Relaxed structures from a DFT study of the aqueous equilibrium [Cu(OH)3(H2O)] ⇌ [Cu(OH)4]⁻ + H⁺

They can include metastable forms and fragments. Learned potentials proposed many of the starting structures.

A dissolved species (1 Cu, 5 H and 4 O atoms, singlet), relaxed in B3LYP-D4 in a continuum of water:
10
pbc="F F F"
Cu -0.09 0.036 0.123
O -0.158 0.946 1.678
O -1.727 0.686 -0.339
O 1.541 -0.697 0.442
O -0.12 -0.954 -1.546
H 0.474 0.528 2.287
H -2.042 1.218 0.41
H 2.035 -0.18 1.098
H 0.769 -1.053 -1.933
H -0.68 -0.529 -2.221

A dissolved species (1 Cu, 7 H and 5 O atoms, singlet), relaxed in B3LYP-D4 in a continuum of water:
13
pbc="F F F"
Cu 0.475 0.039 0.284
O 1.83 0.861 -0.597
O -1.239 0.179 -1.615
O -0.165 1.582 1.015
O -0.875 -0.928 1.322
O 1.078 -1.589 -0.291
H 1.811 -1.413 -0.902
H -0.587 -1.832 1.543
H -2.127 0.264 -1.236
H 0.541 2.245 1.068
H 1.547 1.778 -0.75
H -1.055 -0.479 2.167
H -1.233 -0.708 -2.009

A dissolved species (1 Cu, 5 H and 4 O atoms, singlet), relaxed in B3LYP-D4 in a continuum of water:
10
pbc="F F F"
Cu 0.112 0.121 0.034
O -0.686 -0.639 -1.565
O 0.344 -1.579 0.629
O 0.924 0.905 1.441
O -0.233 1.757 -0.684
H 1.011 -1.627 1.333
H -1.053 -1.528 -1.406
H 0.052 2.416 -0.031
H 0.936 0.266 2.173
H -1.407 -0.092 -1.924

A dissolved species (1 Cu, 7 H and 5 O atoms, singlet), relaxed in B3LYP-D4 in a continuum of water:
13
pbc="F F F"
Cu -0.099 0.547 0.052
O 0.517 1.302 1.581
O -1.646 -0.053 0.812
O 1.356 1.182 -0.854
O -0.766 -0.115 -1.668
O 0.979 -1.74 0.409
H 0.26 -2.377 0.543
H 0.084 0.835 2.315
H 1.946 1.574 -0.191
H -1.891 0.512 1.562
H -0.4 0.39 -2.417
H 1.397 -2.023 -0.419
H -1.735 -0.035 -1.724

A dissolved species (1 Cu, 5 H and 4 O atoms, triplet), relaxed in B3LYP-D4 in a continuum of water:
10
pbc="F F F"
Cu -0.161 -0.1 0.108
O -1.173 -1.325 -1.227
O -1.257 -0.727 1.471
O 0.887 0.496 -1.338
O 0.853 1.056 1.492
H -1.137 -0.957 -2.127
H -2.116 -1.45 -1.028
H 1.517 1.176 -1.061
H 1.806 1.113 1.308
H 0.781 0.718 2.401

A dissolved species (1 Cu, 7 H and 5 O atoms, triplet), relaxed in B3LYP-D4 in a continuum of water:
13
pbc="F F F"
Cu 0.591 0.158 0.191
O -0.126 -0.241 2.15
O -0.203 1.88 0.125
O 1.692 0.687 -1.551
O 1.629 -1.392 0.323
O -1.175 -0.911 -0.957
H -0.202 -1.194 2.323
H -0.938 1.949 0.75
H -1.385 -1.771 -0.56
H 1.134 1.195 -2.162
H -1.018 0.116 2.294
H -1.991 -0.394 -0.867
H 1.993 -0.084 -2.059

A dissolved species (1 Cu, 3 H and 3 O atoms, triplet), relaxed in B3LYP-D4 in a continuum of water:
7
pbc="F F F"
Cu -0.139 0.322 0.197
O -1.488 0.448 -0.988
O -0.325 -0.714 1.658
O 1.41 1.19 -0.098
H -1.444 -0.255 -1.662
H -0.061 -1.636 1.484
H 2.048 0.644 -0.592

A dissolved species (1 Cu, 7 H and 5 O atoms, triplet), relaxed in B3LYP-D4 in a continuum of water:
13
pbc="F F F"
Cu 0.354 0.012 -0.51
O -1.772 -0.13 0.495
O 1.296 0.776 1.17
O 0.114 1.672 -1.381
O 0.132 -1.236 -2.077
O 0.652 -1.886 -0.039
H -1.749 -0.551 1.369
H -2.134 0.755 0.661
H 1.047 1.694 1.369
H 1.098 0.274 1.979
H 0.16 2.391 -0.734
H -0.756 -1.632 -2.006
H 1.557 -2.137 -0.296

A dissolved species (1 Cu, 9 H and 6 O atoms, triplet), relaxed in B3LYP-D4 in a continuum of water:
16
pbc="F F F"
Cu 0.194 -0.062 0.078
O 1.801 0.813 -0.537
O -0.592 -0.075 -1.936
O 0.656 0.036 1.949
O 0.882 -1.849 -0.166
O -1.751 -0.86 0.59
O -0.815 1.845 0.203
H 2.459 0.104 -0.623
H -1.01 -0.926 -2.144
H 0.161 -0.008 -2.546
H 1.585 0.317 1.969
H 1.349 -2.057 0.659
H -1.625 -1.712 1.039
H -2.195 -0.295 1.243
H -0.744 2.332 -0.634
H -0.356 2.398 0.856

A dissolved species (1 Cu, 5 H and 4 O atoms, triplet), relaxed in B3LYP-D4 in a continuum of water:
10
pbc="F F F"
Cu 0.232 0.106 -0.041
O -1.607 0.465 -0.233
O 0.353 1.782 1.177
O 0.19 -1.51 -1.331
O 2.05 -0.176 0.213
H -2.03 -0.16 -0.838
H 0.999 1.709 1.899
H -0.503 1.958 1.603
H -0.616 -2.047 -1.24
H 0.932 -2.126 -1.21

A dissolved species (1 Cu, 9 H and 6 O atoms, triplet), relaxed in B3LYP-D4 in a continuum of water:
16
pbc="F F F"
Cu 0.216 -0.051 0.078
O 1.751 0.837 -0.684
O -0.789 -0.293 -1.828
O 0.822 0.111 1.902
O 0.913 -1.833 -0.168
O -1.676 -0.736 0.875
O -0.768 1.875 0.066
H 2.421 0.144 -0.799
H -0.306 -0.948 -2.359
H -0.746 0.528 -2.345
H 1.738 0.427 1.844
H 1.459 -2.009 0.615
H -2.137 -1.273 0.21
H -1.515 -1.341 1.618
H -0.092 2.571 0.102
H -1.292 1.992 0.876

A dissolved species (1 Cu, 7 H and 5 O atoms, triplet), relaxed in B3LYP-D4 in a continuum of water:
13
pbc="F F F"
Cu 0.116 -0.277 -0.144
O 0.858 1.822 0.541
O -0.159 -1.11 1.797
O 0.343 0.115 -2.227
O 1.819 -1.041 -0.159
O -1.67 0.377 -0.185
H -0.542 0.198 -2.619
H 0.169 -2.022 1.874
H -2.28 -0.356 -0.355
H 1.542 1.75 1.225
H 0.135 2.309 0.968
H 0.777 -0.605 -2.714
H -1.108 -1.158 1.999

A dissolved species with 12 outer waters (1 Cu, 31 H and 17 O atoms, singlet), relaxed in B3LYP-D4 in a continuum of water:
49
pbc="F F F"
Cu 0.707 0.333 1.128
O 2.009 1.124 0.14
O -1.23 0.277 -0.821
O 0.089 1.947 1.73
O -0.596 -0.542 2.22
O 1.352 -1.332 0.654
H 2.035 -1.216 -0.043
H -0.422 -1.498 2.477
H -2.085 0.443 -0.356
H 0.356 2.648 1.104
H 1.7 2.022 -0.116
H -0.861 -0.062 3.058
H -1.151 -0.697 -0.902
O -1.454 0.71 4.411
H -2.112 0.169 4.874
H -1.971 1.382 3.909
O 0.82 3.563 -0.501
H 0.325 3.219 -1.286
H 1.371 4.294 -0.818
O -2.411 2.354 2.455
H -2.571 3.308 2.511
H -1.47 2.246 2.121
O 2.094 -1.128 -3.811
H 1.704 -0.261 -4.071
H 1.33 -1.737 -3.685
O -0.276 -3.053 2.979
H -0.51 -3.14 3.916
H 0.708 -3.164 2.939
O -0.609 -2.44 -0.753
H 0.139 -2.119 -0.172
H -1.134 -3.047 -0.211
O 0.028 -2.93 -3.364
H -0.768 -2.724 -3.876
H -0.234 -2.794 -2.42
O -0.525 2.244 -2.471
H -0.824 1.47 -1.917
H -1.336 2.649 -2.813
O 2.385 -3.009 2.458
H 2.92 -2.533 3.111
H 2.092 -2.318 1.802
O 3.267 -0.738 -1.356
H 2.892 0.1 -0.999
H 2.84 -0.865 -2.239
O -3.587 0.879 0.474
H -3.257 1.429 1.226
H -3.993 0.103 0.887
O 1.125 1.378 -4.492
H 0.504 1.693 -3.79
H 0.598 1.363 -5.305

A dissolved species with 12 outer waters (1 Cu, 31 H and 17 O atoms, singlet), relaxed in B3LYP-D4 in a continuum of water:
49
pbc="F F F"
Cu 1.048 0.091 1.771
O 2.516 0.494 0.775
O -0.414 -0.078 -0.33
O 0.549 1.835 1.982
O -0.389 -0.38 2.966
O 1.617 -1.683 1.765
H 2.585 -1.646 1.717
H -0.414 -1.355 3.143
H -1.18 -0.698 -0.309
H 1.147 2.427 1.476
H 2.542 1.461 0.601
H -1.315 -0.133 2.616
H 0.238 -0.453 -0.948
O 2.088 -0.786 -1.63
H 1.867 -1.703 -1.361
H 2.305 -0.316 -0.786
O -2.612 -1.674 0.04
H -3.263 -1.863 -0.652
H -2.21 -2.548 0.297
O 1.142 -3.159 -0.43
H 1.772 -3.895 -0.393
H 1.315 -2.624 0.395
O 2.329 3.226 0.348
H 1.823 3.551 -0.445
H 2.913 3.948 0.624
O 0.832 3.901 -1.786
H 0.477 4.801 -1.741
H 0.042 3.304 -1.682
O 1.054 0.392 -3.879
H 1.397 -0.04 -3.058
H 1.383 -0.154 -4.608
O -1.263 2.217 -1.492
H -1.505 1.938 -2.406
H -0.926 1.383 -1.074
O -1.941 2.641 1.239
H -1.916 2.652 0.262
H -1.023 2.359 1.496
O -2.766 0.184 2.094
H -2.84 -0.436 1.333
H -2.609 1.081 1.704
O -0.132 -3.07 3.163
H 0.111 -3.515 3.989
H 0.714 -2.772 2.738
O -1.294 -3.917 0.747
H -0.473 -3.758 0.227
H -1.004 -3.747 1.67
O -1.547 1.221 -4.054
H -0.633 0.841 -4.021
H -2.139 0.454 -4.09

A dissolved species with 12 outer waters (1 Cu, 29 H and 16 O atoms, singlet), relaxed in B3LYP-D4 in a continuum of water:
46
pbc="F F F"
Cu 0.626 -1.862 1.229
O 0.677 -1.429 2.982
O -1.173 -2.173 1.382
O 2.392 -1.532 0.932
O 0.504 -2.384 -0.605
H 1.612 -1.259 3.243
H -1.364 -2.159 2.334
H 2.856 -1.324 1.771
H 1.189 -1.935 -1.129
H -0.401 -2.213 -1.062
O -0.456 1.114 2.904
H -0.064 0.214 2.999
H -1.12 1 2.191
O -1.732 -2.015 -1.806
H -2.394 -1.757 -1.145
H -1.609 -1.205 -2.374
O 3.336 -0.858 3.454
H 3.916 -1.344 4.059
H 3.514 0.111 3.598
O -1.348 0.251 -3.191
H -0.877 0.759 -2.475
H -0.763 0.253 -3.983
O 3.615 1.811 3.714
H 2.946 2.099 3.034
H 4.464 2.153 3.395
O -0.293 1.503 -1.063
H 0.624 1.236 -0.831
H -0.876 1.08 -0.385
O -2.043 0.351 0.722
H -1.815 -0.596 0.895
H -2.937 0.349 0.303
O 2.308 0.842 -0.321
H 3.068 0.955 -0.91
H 2.405 -0.058 0.097
O -4.497 0.369 -0.519
H -4.347 0.543 -1.483
H -4.923 -0.501 -0.484
O -3.97 0.962 -3.14
H -3.017 0.715 -3.249
H -4.45 0.402 -3.769
O 0.247 0.203 -5.454
H 0.426 1.093 -5.795
H 1.126 -0.167 -5.274
O 1.729 2.454 1.89
H 0.917 2.004 2.233
H 1.973 1.944 1.086

A dissolved species with 12 outer waters (1 Cu, 29 H and 16 O atoms, singlet), relaxed in B3LYP-D4 in a continuum of water:
46
pbc="F F F"
Cu -1.049 -1.256 -0.583
O -1.539 -0.895 1.121
O -2.692 -0.639 -1.132
O 0.633 -1.787 -0.12
O -0.617 -1.67 -2.393
H -0.832 -1.197 1.736
H -3.246 -0.57 -0.338
H 0.72 -1.866 0.858
H 0.234 -1.204 -2.729
H -1.357 -1.44 -3.021
O -2.824 -0.993 -3.772
H -3.33 -1.755 -4.094
H -3.116 -0.856 -2.84
O 0.65 -1.668 2.616
H 1.285 -0.949 2.885
H 0.755 -2.393 3.25
O -1.238 1.841 1.079
H -1.504 2.038 0.151
H -1.367 0.863 1.165
O 1.286 2.532 1.969
H 0.42 2.268 1.576
H 1.038 3.179 2.668
O 1.735 -3.946 -1.308
H 1.027 -4.55 -1.577
H 1.27 -3.178 -0.881
O 3.044 -2.826 -3.432
H 2.857 -3.34 -4.233
H 2.573 -3.303 -2.701
O 2.354 0.343 3.14
H 1.963 1.165 2.733
H 2.455 0.549 4.081
O -2.181 3.364 3.134
H -1.918 2.817 2.349
H -2.791 4.032 2.787
O 1.534 -0.543 -3.247
H 2.126 -1.324 -3.388
H 1.878 -0.112 -2.428
O -2.022 1.998 -1.579
H -2.816 2.519 -1.769
H -2.337 1.063 -1.505
O 0.289 4.248 3.944
H -0.641 4.028 3.688
H 0.393 5.188 3.736
O 2.169 0.387 -0.737
H 1.655 -0.4 -0.423
H 3.076 0.235 -0.434

A dissolved species (1 Cu, 4 H and 4 O atoms, charge -1, singlet), relaxed in B3LYP-D4 in a continuum of water:
9
pbc="F F F"
Cu 0.001 0 0.001
O -0.739 1.465 0.826
O 0.743 -1.467 -0.819
O -1.408 -1.032 0.568
O 1.412 1.03 -0.563
H -0.122 2.192 0.645
H 0.118 -2.189 -0.65
H -1.984 -0.424 1.059
H 1.98 0.424 -1.065

A dissolved species (1 Cu, 4 H and 4 O atoms, charge -1, singlet), relaxed in B3LYP-D4 in a continuum of water:
9
pbc="F F F"
Cu -0.073 0.245 0.033
O -0.891 -1.36 0.4
O -1.558 1.109 0.698
O 1.445 -0.517 -0.669
O 0.665 1.904 -0.271
H 1.554 1.716 -0.611
H -2.18 0.394 0.909
H 1.494 -1.438 -0.369
H -0.456 -2.054 -0.12

A dissolved species (1 Cu, 4 H and 4 O atoms, charge -1, singlet), relaxed in B3LYP-D4 in a continuum of water:
9
pbc="F F F"
Cu -0.095 -0.055 0.151
O -1.357 -1.044 -0.753
O 1.102 0.918 1.154
O 0.901 0.317 -1.348
O -1.035 -0.405 1.695
H -1.043 -1.225 -1.652
H 1.722 1.273 0.496
H 0.366 0.151 -2.14
H -0.561 0.07 2.395

A dissolved species (1 Cu, 4 H and 4 O atoms, charge -1, triplet), relaxed in B3LYP-D4 in a continuum of water:
9
pbc="F F F"
Cu 0.061 0.123 -0.376
O 0.126 1.583 -1.555
O -1.462 0.738 0.614
O 1.513 0.053 0.838
O -0.164 -1.723 -0.621
H -0.514 2.275 -1.332
H 1.65 -0.853 1.159
H 0.384 -2.271 -0.038
H -1.593 0.073 1.311

A dissolved species (1 Cu, 2 H and 3 O atoms, charge -1, triplet), relaxed in B3LYP-D4 in a continuum of water:
6
pbc="F F F"
Cu -0.012 0.106 -0.024
O -1.848 -0.242 -0.017
O 0.701 -1.082 1.188
O 1.347 1.167 -0.723
H -2.158 -0.595 0.83
H 1.97 0.647 -1.254

A dissolved species (1 Cu, 4 H and 4 O atoms, charge -1, triplet), relaxed in B3LYP-D4 in a continuum of water:
9
pbc="F F F"
Cu 0.052 0.35 0.076
O -0.029 1.461 -1.424
O -1.635 0.229 0.918
O 1.067 0.203 1.679
O 0.438 -1.317 -0.78
H -0.159 1.01 -2.272
H 1.512 -0.658 1.693
H 0.23 -1.227 -1.724
H -1.474 -0.051 1.834

A dissolved species (1 Cu, 2 H and 3 O atoms, charge -1, triplet), relaxed in B3LYP-D4 in a continuum of water:
6
pbc="F F F"
Cu -0.568 -0.43 0.389
O 1.284 -0.075 0.654
O -0.951 0.539 -1.152
O -1.178 -1.519 1.693
H 1.588 0.504 -0.061
H -0.174 0.982 -1.522

A dissolved species (1 Cu, 6 H and 5 O atoms, charge -1, triplet), relaxed in B3LYP-D4 in a continuum of water:
12
pbc="F F F"
Cu 0.039 -0.094 -0.094
O -0.633 -1.141 1.369
O -1.909 0.868 0.002
O 0.898 1.397 0.826
O 0.02 0.49 -1.925
O 1.666 -1.106 -0.362
H 1.849 1.261 0.68
H -2.284 0.929 -0.892
H 0.882 0.284 -2.315
H 0.053 -1.734 1.709
H 1.936 -1.45 0.505
H -2.519 0.296 0.497

A dissolved species (1 Cu, 6 H and 5 O atoms, charge -1, triplet), relaxed in B3LYP-D4 in a continuum of water:
12
pbc="F F F"
Cu -0.032 -0.082 0.136
O -0.035 -0.922 -1.619
O -1.722 0.827 0.065
O 0.754 1.842 -0.578
O -0.791 -1.551 1.139
O 1.784 -0.374 0.683
H -0.975 -0.999 -1.856
H 1.884 -1.257 1.066
H -2.412 0.187 0.295
H 0.124 2.546 -0.354
H -0.146 -2.276 1.113
H 1.566 2.059 -0.09

A dissolved species (1 Cu, 2 H and 3 O atoms, charge -1, triplet), relaxed in B3LYP-D4 in a continuum of water:
6
pbc="F F F"
Cu -0.044 -0.051 0.119
O -1.298 -1.417 0.245
O 1.225 -0.44 -1.157
O 0.513 1.597 0.806
H -1.816 -1.509 -0.569
H 1.42 1.82 0.556

A dissolved species (1 Cu, 4 H and 4 O atoms, charge -1, triplet), relaxed in B3LYP-D4 in a continuum of water:
9
pbc="F F F"
Cu 0.079 0.136 0.008
O -1.635 -0.015 -0.797
O -0.437 1.255 1.425
O 1.475 0.471 -1.2
O 0.665 -1.579 0.578
H -1.383 1.465 1.449
H -2.322 0.386 -0.243
H 2.112 -0.252 -1.3
H 1.446 -1.867 0.08

A dissolved species (1 Cu, 4 H and 4 O atoms, charge -1, triplet), relaxed in B3LYP-D4 in a continuum of water:
9
pbc="F F F"
Cu 0.24 0.208 0.21
O -0.142 -1.601 0.723
O 0.483 0.227 -1.665
O -1.382 1.154 0.255
O 1.778 0.372 1.269
H -0.941 -1.84 0.223
H -0.292 0.596 -2.118
H -1.755 1.336 -0.621
H 2.011 -0.451 1.725

A dissolved species (1 Cu, 2 H and 3 O atoms, charge -1, triplet), relaxed in B3LYP-D4 in a continuum of water:
6
pbc="F F F"
Cu -0.154 -0.024 0.027
O -0.728 -0.98 1.512
O 0.907 -1.061 -1.064
O -0.271 1.598 -0.9
H -0.006 -1.135 2.139
H 0.251 1.602 -1.715

A dissolved species (1 Cu, 6 H and 5 O atoms, charge -1, triplet), relaxed in B3LYP-D4 in a continuum of water:
12
pbc="F F F"
Cu -0.222 0.197 0.433
O -0.894 1.999 0.425
O 0.976 -1.255 0.84
O -1.204 -0.145 2.063
O -1.355 -0.725 -0.846
O 1.149 0.849 -1.183
H 1.425 -1.523 0.025
H -1.237 -1.67 -0.656
H 0.837 0.417 -1.996
H -0.529 2.436 -0.358
H -0.982 -1.063 2.288
H 2.036 0.482 -1.035

A dissolved species with 12 outer waters (1 Cu, 28 H and 16 O atoms, charge -1, singlet), relaxed in B3LYP-D4 in a continuum of water:
45
pbc="F F F"
Cu -0.314 0.019 -0.918
O -0.816 1.291 0.293
O 0.182 -1.269 -2.147
O -1.813 -0.964 -0.515
O 1.252 0.931 -1.253
H -0.171 2.032 0.335
H -0.612 -1.782 -2.398
H -2.401 -0.484 0.103
H 1.686 0.495 -2.013
O 0.617 3.665 0.788
H 1.404 3.378 1.306
H 0.94 3.79 -0.132
O 1.267 3.539 -1.914
H 2.178 3.735 -2.176
H 1.254 2.561 -1.731
O -3.74 -0.112 1.491
H -2.983 0.037 2.115
H -4.2 -0.901 1.812
O -0.665 -3.044 0.884
H -1.131 -2.316 0.4
H 0.173 -3.155 0.38
O 2.221 -0.487 -3.668
H 2.958 -1.081 -3.462
H 1.429 -0.911 -3.247
O -2.427 -2.569 -2.544
H -2.393 -3.475 -2.2
H -2.385 -1.991 -1.738
O 1.65 -3.029 -0.701
H 1.784 -3.82 -1.245
H 1.162 -2.392 -1.288
O 2.743 2.665 2.28
H 3.584 3.103 2.085
H 2.799 1.785 1.825
O -1.438 0.494 2.8
H -1.123 0.78 1.904
H -0.925 -0.324 2.997
O -3.353 2.214 -0.139
H -3.798 1.504 0.357
H -2.403 1.952 -0.058
O 0.011 -1.841 3.219
H -0.338 -2.382 3.942
H -0.229 -2.332 2.388
O 2.663 0.281 0.968
H 3.51 -0.097 0.691
H 2.189 0.507 0.124

A dissolved species with 12 outer waters (1 Cu, 28 H and 16 O atoms, charge -1, singlet), relaxed in B3LYP-D4 in a continuum of water:
45
pbc="F F F"
Cu 0.428 0.223 1.024
O -0.157 1.703 1.949
O 1.003 -1.3 0.165
O -0.908 -0.746 1.834
O 1.675 1.228 0.136
H 0.44 2.452 1.749
H 0.353 -2.017 0.327
H -1.325 -0.137 2.464
H 2.479 0.7 -0.067
O -0.817 -3.53 0.089
H -0.625 -3.946 -0.764
H -1.56 -2.908 -0.093
O 1.812 3.671 1.092
H 2.525 3.741 1.744
H 1.923 2.768 0.679
O -2.62 -1.423 -0.135
H -2.04 -1.083 0.599
H -2.295 -0.975 -0.951
O -2.651 2.224 1.07
H -1.742 2.065 1.442
H -2.939 3.064 1.454
O 3.435 -2.259 0.753
H 2.505 -1.948 0.575
H 3.528 -3.08 0.247
O -1.749 2.488 -1.578
H -2.106 2.419 -0.665
H -1.698 1.561 -1.894
O -1.638 -0.187 -2.417
H -2.102 -0.388 -3.244
H -0.716 -0.533 -2.533
O 4.177 0.089 -0.546
H 3.974 -0.021 -1.503
H 4.053 -0.802 -0.149
O 0.918 -1.142 -2.468
H 0.89 -2.063 -2.768
H 0.983 -1.196 -1.465
O 3.352 -0.085 -3.198
H 2.467 -0.483 -3.005
H 3.808 -0.74 -3.748
O -0.398 1.46 4.645
H -0.297 1.547 3.662
H -1.195 1.969 4.853
O -5.144 -0.418 0.308
H -4.248 -0.806 0.149
H -5.756 -1.158 0.182

A dissolved species with 12 outer waters (1 Cu, 28 H and 16 O atoms, charge -1, singlet), relaxed in B3LYP-D4 in a continuum of water:
45
pbc="F F F"
Cu 0.405 -1.876 -1.024
O -0.382 -0.385 -0.294
O 1.183 -3.395 -1.684
O -1.113 -2.846 -0.661
O 1.907 -0.887 -1.396
H 0.247 0.348 -0.383
H 0.471 -4.05 -1.765
H -1.816 -2.191 -0.523
H 2.535 -1.44 -1.901
O -2.71 0.447 -1.38
H -1.875 0.098 -0.974
H -3.107 1.013 -0.676
O -1.377 1.68 -3.401
H -1.925 1.3 -2.664
H -1.585 2.627 -3.406
O 0.024 2.858 3.043
H 0.621 2.063 3.045
H 0.174 3.289 3.898
O 3.4 -2.813 -3.034
H 4.151 -3.221 -2.579
H 2.596 -3.221 -2.621
O 1.486 0.556 2.966
H 0.728 -0.053 2.806
H 1.988 0.564 2.112
O 1.83 2.998 -0.603
H 1.637 2.501 -1.442
H 2.469 3.681 -0.854
O 2.882 0.705 0.604
H 2.585 1.57 0.24
H 2.569 0.053 -0.072
O 1.326 1.433 -2.762
H 1.488 0.553 -2.341
H 0.364 1.465 -2.973
O -2.314 1.341 2.889
H -1.547 1.953 2.979
H -1.89 0.464 2.743
O -0.79 -0.901 2.315
H -0.866 -1.88 2.362
H -0.658 -0.716 1.347
O -0.855 -3.672 1.921
H -0.957 -3.453 0.957
H -1.661 -4.157 2.157
O -3.74 2.019 0.67
H -4.665 1.813 0.872
H -3.236 1.768 1.489

A dissolved species with 12 outer waters (1 Cu, 28 H and 16 O atoms, charge -1, singlet), relaxed in B3LYP-D4 in a continuum of water:
45
pbc="F F F"
Cu -0.546 1.141 -0.207
O -1.447 2.714 0.131
O 0.367 -0.424 -0.496
O -2.068 0.163 0.152
O 0.989 2.09 -0.55
H -0.981 3.441 -0.329
H -0.277 -1.149 -0.479
H -2.826 0.777 0.223
H 1.576 1.518 -1.08
O 2.38 -1.109 -4.74
H 2.382 -0.743 -3.82
H 2.394 -2.07 -4.621
O -1.195 3.019 2.806
H -1.279 2.967 1.817
H -0.682 3.824 2.972
O -1.461 -1.277 2.316
H -1.774 -0.706 1.558
H -2.215 -1.34 2.922
O 0.291 4.512 -1.384
H 0.708 3.639 -1.152
H 0.739 5.162 -0.823
O -4.072 2.282 0.114
H -3.142 2.628 0.093
H -4.405 2.514 0.994
O -1.24 -3.445 0.566
H -1.702 -3.035 -0.201
H -1.304 -2.756 1.266
O 1.414 -4.05 0.453
H 0.442 -3.848 0.417
H 1.666 -4.241 -0.462
O -2.593 -1.983 -1.422
H -2.484 -1.144 -0.901
H -3.543 -2.173 -1.402
O 4.38 -0.829 -0.486
H 4.831 -1.639 -0.767
H 3.682 -1.13 0.155
O 0.345 0.71 3.238
H -0.184 1.529 3.112
H -0.253 -0.013 2.953
O 2.293 -1.496 1.133
H 1.6 -0.994 0.64
H 2.059 -2.434 0.938
O 2.376 -0.002 -2.235
H 1.6 -0.314 -1.707
H 3.156 -0.284 -1.702

A dissolved species with 12 outer waters (1 Cu, 28 H and 16 O atoms, charge -1, singlet), relaxed in B3LYP-D4 in a continuum of water:
45
pbc="F F F"
Cu -0.575 0.899 -0.174
O -1.385 2.333 0.65
O 0.241 -0.541 -0.955
O -1.763 -0.256 0.642
O 0.624 2.021 -0.97
H -1.022 3.16 0.276
H -0.236 -1.327 -0.644
H -2.503 0.268 1.011
H 1.227 1.518 -1.558
O -0.192 2.46 3.078
H -0.873 2.636 3.743
H -0.683 2.37 2.218
O 0.677 -0.901 -3.587
H 0.377 -0.717 -2.662
H 0.897 -1.861 -3.553
O 0.246 4.597 -0.304
H 0.548 3.723 -0.65
H 0.66 4.664 0.586
O -0.313 -4.004 -0.887
H 0.247 -3.724 -0.121
H -1.134 -3.464 -0.818
O 2.742 -1.265 -0.277
H 3.093 -1.705 -1.066
H 1.854 -0.917 -0.557
O 1.101 -3.63 -3.194
H 0.598 -3.761 -2.348
H 2.017 -3.861 -2.978
O 1.329 4.618 2.297
H 0.783 3.883 2.672
H 1.073 5.405 2.802
O 1.294 -3.177 1.211
H 0.697 -2.598 1.744
H 1.89 -2.55 0.743
O -0.409 -1.506 2.618
H -1.061 -1.983 3.153
H -0.94 -1.037 1.92
O -3.821 1.667 1.488
H -2.983 2.103 1.188
H -3.836 1.791 2.449
O -2.629 -2.445 -0.69
H -3.271 -2.892 -0.119
H -2.374 -1.621 -0.196
O 2.591 0.934 -2.805
H 3.176 0.468 -2.187
H 2.022 0.222 -3.187

A dissolved species with 12 outer waters (1 Cu, 28 H and 16 O atoms, charge -1, singlet), relaxed in B3LYP-D4 in a continuum of water:
45
pbc="F F F"
Cu 0.995 -0.369 -0.18
O 0.385 1.206 0.579
O 1.787 -1.922 -0.784
O -0.095 -1.356 0.935
O 2.144 0.642 -1.213
H 0.992 1.892 0.258
H 1.148 -2.645 -0.667
H -0.948 -0.874 1.037
H 2.56 0.054 -1.875
O -2.301 0.519 3.792
H -2.777 1.331 4.019
H -1.357 0.801 3.654
O 0.317 1.115 3.307
H 0.678 0.216 3.476
H 0.357 1.188 2.318
O -2.068 2.111 -0.05
H -1.144 1.815 0.167
H -2.07 2.136 -1.029
O 1.095 2.698 -2.582
H 1.23 3.479 -2.024
H 1.47 1.938 -2.057
O 1.138 -1.571 3.308
H 0.599 -2.141 3.876
H 0.667 -1.557 2.429
O -2.71 -0.257 1.176
H -2.671 -0.014 2.132
H -2.609 0.599 0.695
O -2.935 -2.116 -0.898
H -2.284 -2.812 -0.662
H -2.961 -1.54 -0.103
O -0.721 -3.678 -0.146
H -0.757 -4.378 0.522
H -0.497 -2.839 0.353
O -1.513 2.012 -2.792
H -0.576 2.343 -2.78
H -1.896 2.305 -3.632
O -0.828 -0.632 -2.156
H -1.161 0.251 -2.418
H -1.6 -1.094 -1.764
O 3.999 1.874 0.342
H 3.328 1.419 -0.231
H 4.078 2.763 -0.034
O 3.015 -1.437 -3.073
H 3.944 -1.687 -2.96
H 2.552 -1.787 -2.263
